Relaxed structures: amorphous Si56B25Al10Li9 oxide

A learned potential made each cell by melting and quenching, and DFT then relaxed it at 0 K.

A cell of the glass, with its volume free (Al4B9Li3O63Si21), relaxed in r2SCAN+rVV10:
100
Lattice="11.3579 0 0 0 11.3579 0 0 0 11.3579" pbc="T T T"
O 3.95 1.029 0.137
O 7.832 9.365 0.194
O 8.768 2.54 0.254
Si 10.388 2.233 0.375
Si 4.375 10.916 0.631
O 10.465 0.664 0.68
Si 3.805 2.519 0.75
B 3.322 8.469 0.739
O 3.193 9.861 0.789
B 6.605 5.533 1.164
O 7.192 6.745 1.196
O 2.316 2.614 1.327
O 10.84 9.845 1.305
O 1.469 5.144 1.35
B 10.051 10.955 1.411
O 11.103 3.116 1.48
Al 7.69 8.31 1.547
O 2.72 7.728 1.635
Li 6.548 1.298 1.782
O 5.018 2.633 1.871
Si 1.222 3.678 1.894
O 5.118 11.125 2.104
O 8.925 11.015 2.221
O 6.23 4.945 2.347
Al 1.57 6.631 2.253
O 0.007 7.372 2.275
Si 10.779 8.788 2.538
O 9.102 8.637 2.691
O 6.966 9.453 2.802
Si 5.318 3.801 3.025
B 8.513 9.95 3.116
O 3.898 4.407 3.433
Si 5.687 10.317 3.406
O 1.366 3.652 3.525
O 11.29 9.637 3.818
O 2.025 6.208 3.893
Si 2.475 4.707 4.143
O 6.078 3.096 4.225
O 4.63 9.435 4.225
O 6.36 0.073 4.362
O 8.657 10.251 4.457
O 2.354 9.975 4.604
B 3.522 9.447 5.062
Si 0.804 10.014 5.11
Si 7.781 0.011 5.214
O 8.326 1.535 5.209
Al 7.141 2.818 5.535
O 7.435 6.745 5.459
O 8.37 4.08 5.637
O 0.502 0.168 5.735
Li 9.865 2.673 5.669
O 2.64 4.341 5.711
Si 8.164 5.524 6.3
O 0.439 8.983 6.296
O 3.556 9.021 6.359
O 4.843 7.037 6.534
O 7.598 10.906 6.721
Si 6.437 6.998 6.793
O 0.223 4.27 6.862
Si 1.822 4.629 7.046
O 9.585 5.987 6.952
O 6.431 2.41 7.093
B 4.079 8.023 7.13
Si 0.612 0.643 7.303
O 6.971 5.568 7.455
O 1.864 6.178 7.518
O 2.009 1.384 7.589
O 10.667 1.628 7.616
O 6.849 8.292 7.602
Si 10.471 4.986 7.843
Si 11.203 9.255 7.796
Al 7.952 9.58 7.82
O 4.24 2.1 7.892
B 2.911 2.373 7.903
O 9.625 9.204 7.853
B 5.473 2.724 8.015
Li 7.277 0.802 8.086
O 2.467 3.651 8.167
O 0.428 10.721 8.255
O 9.526 3.799 8.413
O 3.836 8.047 8.475
O 0.552 8.196 8.777
Si 9.99 2.343 8.918
Si 1.121 6.717 8.885
O 5.827 3.447 9.126
O 11.222 5.697 9.082
O 7.417 10.516 9.191
O 8.608 1.579 9.423
O 4.695 5.808 9.577
Si 3.771 7.11 9.804
O 2.222 6.648 10.045
O 10.971 2.425 10.206
Si 5.256 4.46 10.259
Si 7.045 10.472 10.723
B 8.197 1.62 10.76
O 4.047 3.668 11.01
O 5.459 10.35 10.955
O 4.169 7.936 11.121
O 7.324 0.705 11.275
O 6.4 4.848 11.329

A cell of the glass, with its volume free (Al3B9Li4O62Si21), relaxed in r2SCAN+rVV10:
99
Lattice="11.0482 0 0 0 11.0482 0 0 0 11.0482" pbc="T T T"
Si 10.905 10.858 0.048
O 2.94 5.854 0.162
O 10.4 9.312 0.243
O 3.549 10.37 0.247
Si 3.416 2.531 0.337
Si 1.417 6.35 0.378
O 1.899 2.985 0.622
O 4.481 3.755 0.589
Al 8.947 3.888 0.555
O 7.671 2.708 0.742
O 5.482 6.079 0.753
Si 5.236 7.71 0.788
O 7.263 10.78 0.76
Al 8.309 1.121 0.887
B 4.184 0.051 1.167
O 0.602 5.228 1.152
O 0.793 0.151 1.333
O 10.333 3.102 1.3
O 1.446 7.694 1.268
O 6.47 8.609 1.333
B 6.356 9.999 1.314
O 3.912 1.383 1.356
O 8.259 5.184 1.542
O 9.295 7.657 1.522
B 10.113 8.742 1.465
Si 0.748 3.665 1.559
Li 6.553 4.088 1.655
O 3.983 8.021 1.72
O 5.209 10.546 1.952
Si 8.806 6.392 2.393
Si 2.53 7.995 2.486
O 8.761 0.852 2.663
O 10.545 9.339 2.652
Si 0.792 10.374 2.734
O 2.175 9.567 2.903
O 1.313 3.571 3.08
B 8.146 10.978 3.28
O 10.015 5.955 3.379
O 7.618 6.862 3.484
O 2.482 7.04 3.715
O 6.528 4.714 3.807
Li 5.411 9.679 3.816
O 7.495 10.056 3.825
O 0.629 0.364 3.946
B 6.827 6.002 4.227
Li 8.406 8.506 4.575
Si 1.083 3.578 4.669
B 10.9 1.074 4.803
O 4.781 3.458 4.843
B 6.083 3.809 4.79
O 0.009 2.405 5.008
Si 10.17 5.723 4.956
O 0.515 4.987 5.239
Li 3.178 7.654 5.219
O 4.832 8.566 5.248
O 6.342 6.402 5.429
O 2.379 3.288 5.547
O 8.993 4.772 5.521
O 9.949 0.425 5.562
O 6.934 3.239 5.674
O 10.006 7.191 5.67
Si 5.912 7.832 6.125
Si 3.842 3.402 6.17
O 7.327 8.704 6.253
Si 8.192 3.795 6.527
Si 9.381 0.955 7.003
O 9.032 2.514 7.013
O 4.16 4.723 7.041
O 4.03 2.137 7.167
O 8.071 0.05 7.311
Si 10.211 7.533 7.267
O 0.742 7.625 7.531
Si 8 9.504 7.525
O 9.531 8.968 7.563
O 5.496 7.464 7.664
O 7.669 4.612 7.802
O 1.617 1.556 8.128
O 9.525 6.384 8.135
O 10.475 0.654 8.156
B 3.855 5.366 8.211
O 2.771 6.181 8.188
Si 3.255 1.44 8.394
O 3.563 10.935 8.521
B 0.663 0.762 8.65
Si 1.703 7.238 8.781
O 7.143 9.126 8.832
Si 8.399 5.526 8.942
Si 6.262 7.771 9.074
O 4.61 5.136 9.345
O 2.409 8.513 9.376
O 7.267 6.573 9.483
O 3.545 2.18 9.811
Al 2.785 10.091 9.802
O 0.977 10.982 9.803
O 9.078 4.624 10.044
O 0.794 6.57 9.952
O 5.156 8.045 10.228
O 9.679 0.778 10.895
Si 4.377 5.218 10.951

A cell of the glass, with its volume free (Al4B9Li3O61Si20), relaxed in r2SCAN+rVV10:
97
Lattice="11.3359 0 0 0 11.3359 0 0 0 11.3359" pbc="T T T"
O 3.426 10.172 0.058
B 1.001 1.799 0.312
O 3.065 7.592 0.463
O 3.967 1.085 0.574
O 1.637 5.374 0.586
Al 4.861 2.551 0.7
O 1.228 3.079 0.7
O 5.536 8.664 0.663
Si 1.601 7.02 0.758
O 0.49 0.735 1.056
O 8.081 7.735 1.523
Li 3.332 4.592 1.592
Al 6.625 8.791 1.976
O 4.966 3.465 2.167
O 10.14 6.764 2.301
O 1.331 7.206 2.334
B 8.864 7.247 2.533
O 7.002 10.391 2.539
O 6.462 5.605 2.988
Si 0.116 6.691 3.267
Si 5.589 4.311 3.37
O 5.931 8.087 3.414
O 0.448 5.18 3.757
O 8.397 7.146 3.825
O 6.681 1.255 4.027
Si 6.778 6.884 3.983
Si 7.216 11.057 3.961
O 0.171 11.326 4.113
O 4.253 4.848 4.155
O 8.814 11.19 4.227
O 6.541 3.54 4.403
O 0.761 2.678 4.478
O 0.015 7.664 4.529
B 6.695 2.285 4.913
Si 0.788 4.221 5.009
Si 10.161 11.03 5.019
Si 0.623 1.209 5.121
O 3.781 2.476 5.13
O 6.62 10.297 5.292
O 4.443 11.242 5.391
Si 3.767 4.076 5.505
O 6.547 6.586 5.552
O 2.223 4.562 5.688
O 10.184 9.632 5.814
O 1.954 0.799 5.91
Si 11.236 8.406 5.938
O 10.531 1.009 6.018
Si 3.533 1.126 5.969
B 5.541 10.667 6.027
O 10.932 4.358 6.108
O 6.869 2.214 6.272
O 1.332 9.018 6.375
O 4.79 4.26 6.718
Si 6.968 6.55 7.09
O 10.732 7.376 7.074
Li 8.684 1.942 7.29
B 10.941 3.7 7.314
Al 6.257 3.516 7.379
O 5.54 10.513 7.406
O 4.017 1.283 7.521
O 7.408 4.993 7.463
O 8.171 7.556 7.51
O 3.23 7.66 7.528
Si 2.224 8.923 7.712
O 0.822 3.238 7.765
O 9.807 3.447 7.978
O 5.724 6.907 8.025
O 2.99 10.299 8.012
Si 9.613 7.361 8.248
Si 4.314 11.189 8.268
O 7.504 2.744 8.669
Al 8.657 4.515 8.733
Si 4.287 7.173 8.653
O 2.86 3.429 8.85
B 1.512 3.583 8.871
O 1.289 8.654 8.998
O 9.552 5.991 9.07
O 5.466 3.796 9.158
O 10.013 8.524 9.34
O 3.766 5.839 9.413
Si 3.971 4.264 9.661
O 4.39 8.379 9.707
O 4.63 0.149 9.81
Si 6.833 3.29 10.05
O 0.904 4.209 9.952
Si 0.108 8.791 10.067
O 7.808 4.556 10.348
O 1.098 1.187 10.373
O 0.081 10.26 10.743
B 4.005 0.048 11.06
B 0.536 0.113 11.127
O 3.938 3.873 11.219
Li 8.371 6.298 11.211
O 0.423 7.672 11.202
O 6.407 2.403 11.269
B 1.257 4.228 11.265
Si 4.136 8.71 11.275

A cell of the glass, with its volume free (Al4B9Li3O61Si20), relaxed in r2SCAN+rVV10:
97
Lattice="11.2086 0 0 0 11.2086 0 0 0 11.2086" pbc="T T T"
O 0.869 4.777 0.134
O 4.717 9.862 0.154
O 10.835 11.194 0.294
Si 8.539 5.803 0.421
O 1.648 7.214 0.53
Si 8.285 8.598 0.545
Si 2.086 5.705 0.608
O 9.242 7.274 0.612
Si 10.938 3.832 0.742
O 9.525 4.604 0.766
Li 7.567 0.411 0.95
O 3.279 0.705 1.008
O 5.067 3.664 1.153
O 6.898 8.146 1.291
O 8.729 9.992 1.279
Si 3.845 10.313 1.403
O 7.288 5.791 1.48
O 2.606 9.436 1.685
Si 10.292 10.497 1.674
Al 1.314 8.354 1.767
B 6.713 6.949 1.949
O 11.035 9.125 1.925
O 2.418 5.334 2.192
B 2.778 1.359 2.306
O 0.033 3.442 2.278
Si 4.853 3.251 2.717
O 1.749 0.769 2.817
O 3.48 2.393 2.78
O 4.611 10.661 2.791
O 10.291 0.299 2.919
O 6.004 6.916 3.108
O 6.129 2.365 3.204
O 1.451 7.511 3.405
Si 1.875 5.928 3.57
O 4.638 4.473 3.738
Si 11.036 3.72 3.856
Al 0.42 0.777 3.965
B 4.118 10.337 4.068
O 9.537 4.197 4.17
O 0.804 4.98 4.275
O 3.715 9.094 4.359
O 8.094 1.235 4.547
O 0.355 2.427 4.642
B 8.325 4.653 4.588
O 8.021 5.985 4.567
Si 6.612 6.813 4.612
Si 6.883 2.289 4.663
O 3.035 6.314 4.712
Al 2.421 8.127 4.869
O 4.072 0.156 4.983
O 7.365 3.783 5.023
O 6.951 8.304 5.067
Si 4.245 5.161 5.169
O 0.796 10.899 5.232
B 8.739 0.475 5.498
O 8.515 10.326 5.526
O 5.486 6.13 5.565
O 5.881 1.82 5.838
Li 1.9 2.987 6.112
Si 7.309 9.446 6.134
Si 5.065 0.468 6.228
O 3.567 4.198 6.195
O 1.466 8.58 6.204
O 6.045 10.412 6.347
O 9.562 1.042 6.431
Si 0.925 10.066 6.597
O 10.7 10.075 7.411
O 7.65 8.705 7.527
O 4.335 0.7 7.634
O 1.987 10.754 7.627
Si 9.794 0.154 7.823
O 2.246 2.263 7.805
Li 3.567 3.578 7.919
Si 2.783 0.83 8.179
O 8.297 11.162 8.399
O 6.513 4.785 8.486
O 6.913 2.455 8.841
O 10.594 0.968 8.997
B 6.2 3.549 8.998
Si 6.994 8.587 8.988
O 6.468 7.059 9.076
B 6.995 5.821 9.224
O 5.729 9.562 9.256
Al 7.483 0.991 9.532
O 4.94 3.524 9.658
O 2.955 0.587 9.84
O 7.985 5.563 10.139
O 8.047 8.908 10.188
B 5.563 10.323 10.387
O 6.28 0.246 10.608
Si 10.249 1.178 10.572
O 8.651 1.297 10.823
B 3.043 1.337 10.93
O 10.965 2.539 11.028
O 2.964 2.684 11.044
Si 4.142 3.812 11.03
O 3.422 5.258 10.999

A cell of the glass, with its volume free (Al3B10Li3O63Si21), relaxed in r2SCAN+rVV10:
100
Lattice="11.1351 0 0 0 11.1351 0 0 0 11.1351" pbc="T T T"
B 8.692 3.313 0.033
B 5.063 2.343 0.167
O 1.62 8.687 0.217
O 0.406 4.56 0.32
O 8.173 2.134 0.486
O 6.026 10.061 0.59
Si 1.449 3.393 0.694
Al 10.125 5.507 0.682
O 8.852 4.354 0.86
O 2.84 4.101 1.075
O 6.176 5.416 1.144
Al 2.614 5.805 1.204
O 5.711 1.998 1.334
O 0.377 10.568 1.471
B 5.648 9.271 1.635
O 10.366 6.873 1.705
O 3.925 6.746 1.753
O 6.178 8.018 1.778
Si 7.247 2.038 1.856
O 0.837 2.568 1.95
Si 5.476 6.564 2.052
B 0.301 7.243 2.387
O 4.669 9.765 2.442
O 1.381 6.269 2.537
O 7.628 0.635 2.595
O 7.545 3.234 2.919
O 0.54 8.427 2.981
Si 0.055 9.958 2.952
O 10.074 1.415 3.242
Si 11.105 2.656 3.308
O 9.597 10.063 3.273
O 10.113 3.956 3.393
O 5.78 6.078 3.55
Si 8.893 0.359 3.571
B 4.44 10.103 3.721
B 1.618 5.795 3.865
Si 8.564 3.976 3.956
O 2.428 4.757 4.032
O 3.143 10.393 4.056
O 0.818 10.704 4.219
O 8.293 5.532 4.263
O 0.887 2.576 4.63
O 5.47 10.144 4.624
O 0.892 6.438 4.836
B 5.672 6.641 4.765
B 2.084 10.815 4.77
O 8.503 0.558 5.123
B 8.064 6.491 5.201
O 4.438 6.998 5.224
O 8.388 3.188 5.368
Al 2.107 3.642 5.366
O 6.787 6.894 5.522
Li 0.337 1.135 5.831
O 9.094 7.117 5.864
O 2.138 0.257 6.031
O 3.274 2.606 6.077
Si 8.711 1.815 6.173
Si 5.338 10.273 6.24
Si 1.259 6.237 6.426
Si 3.957 7.596 6.644
O 4.728 0.552 6.711
O 1.644 4.713 6.675
O 4.27 9.173 6.739
Si 3.262 1.22 6.835
O 2.381 7.352 6.782
O 10.135 1.832 6.867
O 6.807 10.133 6.898
O 7.598 1.517 7.383
O 0.052 6.63 7.426
Si 9.597 6.913 7.381
O 8.838 5.542 7.861
O 4.73 6.894 7.865
Si 7.445 0.019 7.991
O 9.405 8.205 8.333
O 2.827 1.302 8.4
O 8.978 10.758 8.433
Li 9.662 1.938 8.651
Si 9.416 9.463 9.345
O 6.555 10.965 9.343
Si 8.706 5.107 9.412
Si 4.71 7.366 9.404
Li 0.662 5.639 9.749
O 5.951 8.353 9.686
O 8.987 3.479 9.774
O 7.172 5.335 9.826
O 3.365 8.203 9.798
Si 2.668 1.338 10.013
O 10.802 9.837 10.079
O 4.726 5.989 10.238
O 9.825 6.014 10.151
Si 6.679 9.651 10.318
O 1.622 2.495 10.48
O 8.255 9.276 10.459
O 1.946 11.104 10.476
O 5.466 3.456 10.598
B 2.355 7.799 10.628
Si 5.896 5.002 10.749
O 4.066 1.545 10.804
O 2.041 6.488 10.809
Si 0.887 10.097 11.132

A cell of the glass, with its volume free (Al4B9Li3O61Si20), relaxed in r2SCAN+rVV10:
97
Lattice="10.8169 0 0 0 10.8169 0 0 0 10.8169" pbc="T T T"
Si 0.641 6.551 0.004
O 1.592 7.842 0.184
O 4.751 9.846 0.228
Si 5.067 0.645 0.279
O 8.898 2.65 0.355
Si 4.31 4.891 0.706
O 3.881 3.356 0.836
Si 1.545 9.322 0.851
O 5.832 5.219 1.06
O 8.11 5.82 1.079
O 0.658 5.773 1.451
Li 3.978 7.786 1.454
O 3.345 5.841 1.636
O 0.16 9.732 1.572
O 5.201 0.992 1.847
B 6.891 5.749 1.763
O 2.786 9.284 1.913
Si 8.841 2.463 1.965
O 9.115 0.864 2.166
Si 1.947 5.44 2.418
Li 9.62 5.517 2.351
O 7.399 2.919 2.547
Si 10.5 0.123 2.571
O 9.946 3.411 2.685
O 0.836 1.22 2.772
O 1.901 3.92 2.817
O 6.751 6.202 3.008
B 4.655 1.28 3.061
Al 0.677 2.842 3.37
Si 3.182 9.835 3.408
O 3.554 0.589 3.513
O 9.034 6.955 3.526
O 1.886 6.521 3.625
O 4.551 9.023 3.752
O 5.217 2.229 3.871
B 7.633 6.929 3.902
Si 6.728 2.791 4.028
O 10.193 10.268 4.017
O 6.984 8.139 4.32
O 1.892 9.447 4.264
O 6.698 4.217 4.773
O 7.658 1.804 4.916
B 2.309 6.28 4.921
Si 5.755 8.971 4.896
Si 0.442 9.529 4.987
O 0.559 2.929 5.144
Al 9.704 6.753 5.152
O 6.338 10.434 5.248
O 7.881 6.196 5.346
O 2.288 5.014 5.412
Li 10.239 1.259 5.607
O 2.722 7.337 5.636
O 10.649 8.171 5.556
B 7.38 4.962 5.69
O 10.541 5.364 5.743
Si 7.318 0.646 6.033
Si 0.919 4.302 5.961
O 0.767 10.687 6.128
O 4.968 8.459 6.243
O 8.814 0.133 6.451
Si 3.506 8.069 6.82
O 7.578 4.506 6.95
O 6.597 1.204 7.346
O 2.604 9.302 7.387
O 1.329 3.995 7.502
Si 1.308 10.258 7.611
O 3.656 7.024 8.036
Al 9.221 10.373 8.055
O 10.803 9.702 8.348
O 1.624 0.77 8.516
Si 7.179 4.82 8.48
O 6.005 5.969 8.511
O 8.18 9.097 8.459
Al 7.034 1.737 8.921
O 8.854 1.171 8.992
Si 1.128 4.01 9.085
O 5.923 9.132 9.09
O 6.818 3.436 9.165
O 8.415 5.557 9.239
Si 4.625 6.466 9.164
O 10.475 3.354 9.284
B 7.22 8.682 9.253
O 1.112 5.538 9.665
B 1.259 0.499 9.826
O 2.223 3.141 9.91
Si 9.821 2.072 9.988
O 4.002 5.23 9.972
B 5.107 8.904 10.154
O 6.393 0.941 10.296
O 7.437 7.807 10.319
O 3.776 1.402 10.411
O 4.653 7.617 10.376
O 0.216 1.112 10.479
Si 8.465 6.573 10.481
O 1.924 10.325 10.479
B 3.278 2.646 10.627
O 9.973 7.099 10.611
